Relaxed structures from a DFT study of one Pb atom on free-standing monolayer 1H-MoS2 with two S vacancies, one in each face and as close as they can be

They can include metastable forms and reference structures, such as a clean host or a free molecule. Learned potentials proposed many of the starting structures, and made any amorphous part.

A slab (Mo27PbS52), relaxed in r2SCAN+rVV10:
80
Lattice="14.2758 8.2421 0 -14.2758 8.2421 0 0 0 17" pbc="T T F"
S 4.767 2.752 6.444
S -1.508 2.6 6.495
S -4.736 2.734 6.472
S 1.572 2.704 6.464
S -3.148 5.435 6.476
S -9.545 5.515 6.47
S -6.34 5.486 6.466
S 0.004 5.461 6.47
S 3.169 5.494 6.454
S 6.34 5.506 6.452
S 9.509 5.491 6.456
S -7.933 8.24 6.454
S -4.747 8.22 6.463
S -1.58 8.229 6.469
S 11.169 8.225 6.462
S -11.148 8.251 6.463
S 1.58 8.251 6.467
S 4.744 8.264 6.463
S 7.938 8.251 6.46
S -6.338 10.98 6.453
S -3.162 10.992 6.46
S -0.001 11.017 6.472
S 3.132 11.041 6.476
S 6.335 11.002 6.468
S -1.57 13.803 6.462
S 1.495 13.879 6.495
Mo 1.543 0.89 7.998
Mo -3.136 3.594 8.031
Mo 0.036 3.617 8.03
Mo 3.183 3.654 8.001
Mo 6.35 3.667 8.004
Mo -7.937 6.413 8.016
Mo -4.743 6.384 8.021
Mo -1.574 6.385 8.024
Mo 1.586 6.404 8.016
Mo 4.751 6.419 8.011
Mo 7.927 6.414 8.012
Mo 11.091 6.405 8.027
Mo -11.126 6.464 8.029
Mo 12.776 8.942 8.033
Mo -6.342 9.148 8.011
Mo 9.534 9.148 8.019
Mo -9.521 9.171 8.001
Mo -3.167 9.153 8.017
Mo -0.003 9.167 8.024
Mo 3.156 9.186 8.021
Mo 6.342 9.166 8.017
Mo -4.758 11.901 8.012
Mo -1.587 11.926 8.019
Mo 4.741 11.929 8.024
Mo 7.937 11.899 8.024
Mo 1.543 11.972 8.031
Mo -0.146 14.836 8.033
S -1.507 2.591 9.569
S 1.601 2.688 9.574
S 4.768 2.753 9.556
S -3.15 5.446 9.575
S -9.534 5.516 9.575
S -6.344 5.491 9.573
S 0.011 5.47 9.576
S 3.174 5.485 9.566
S 6.339 5.499 9.563
S 9.496 5.484 9.574
S -7.939 8.248 9.565
S -4.752 8.227 9.569
S -1.585 8.232 9.574
S 1.583 8.246 9.574
S 7.934 8.245 9.57
S 11.14 8.211 9.598
S -11.147 8.284 9.575
S 4.748 8.256 9.568
S -6.344 10.983 9.563
S -3.17 10.991 9.571
S -0.01 11.011 9.575
S 3.141 11.033 9.575
S 6.336 10.996 9.574
S 9.53 10.972 9.575
S -1.596 13.785 9.598
S 1.488 13.884 9.568
Pb 0.062 0.04 10.556

A slab (Mo27PbS52), relaxed in r2SCAN+rVV10:
80
Lattice="14.2758 8.2421 0 -14.2758 8.2421 0 0 0 17" pbc="T T F"
S -0.001 11.001 6.444
S -1.54 2.722 6.462
S 1.536 2.721 6.462
S -4.736 2.756 6.473
S 4.734 2.756 6.473
S -9.55 5.529 6.47
S -6.362 5.518 6.469
S -3.178 5.507 6.46
S -0.001 5.525 6.456
S 3.175 5.506 6.46
S 6.359 5.518 6.469
S 9.548 5.53 6.471
S -11.273 8.27 6.496
S -7.997 8.273 6.477
S -4.786 8.265 6.464
S -1.6 8.262 6.453
S 1.597 8.262 6.452
S 4.784 8.264 6.463
S 7.994 8.273 6.477
S 11.27 8.27 6.495
S -6.356 11.012 6.468
S -3.174 11.015 6.455
S 3.172 11.014 6.454
S 6.354 11.011 6.467
S -1.556 13.793 6.465
S 1.555 13.792 6.464
Mo -1.357 0.973 8.033
Mo 1.353 0.971 8.034
Mo -6.337 3.683 8.024
Mo -3.156 3.676 8.019
Mo -0.002 3.698 8.027
Mo 3.153 3.675 8.02
Mo 6.334 3.683 8.025
Mo -7.961 6.435 8.025
Mo -4.768 6.431 8.017
Mo -1.592 6.434 8.012
Mo 1.589 6.434 8.012
Mo 4.765 6.43 8.017
Mo 7.959 6.435 8.025
Mo -9.597 9.183 8.032
Mo -6.378 9.179 8.022
Mo -3.185 9.182 8.011
Mo -0.001 9.173 8.004
Mo 3.182 9.182 8.011
Mo 6.375 9.179 8.022
Mo 9.595 9.183 8.032
Mo -4.754 11.931 8.017
Mo -1.573 11.923 8.001
Mo 1.572 11.923 8.001
Mo 4.752 11.931 8.017
Mo -3.115 14.667 8.03
Mo 0 14.724 7.999
Mo 3.113 14.666 8.03
S -4.737 2.767 9.576
S -1.542 2.755 9.598
S 1.538 2.754 9.598
S 4.734 2.767 9.576
S -9.545 5.519 9.576
S -6.356 5.52 9.574
S -3.174 5.513 9.571
S -0.001 5.54 9.574
S 3.171 5.513 9.571
S 6.353 5.52 9.575
S 9.543 5.52 9.577
S -11.281 8.273 9.569
S -7.986 8.269 9.575
S -4.777 8.266 9.569
S -1.594 8.267 9.563
S 1.592 8.267 9.563
S 4.775 8.266 9.569
S 7.983 8.269 9.575
S 11.278 8.275 9.569
S -6.35 11.012 9.574
S -3.164 11.015 9.566
S -0.001 11 9.557
S 3.162 11.015 9.566
S 6.348 11.012 9.574
S -1.529 13.776 9.576
S 1.527 13.775 9.575
Pb -0.001 16.43 10.556
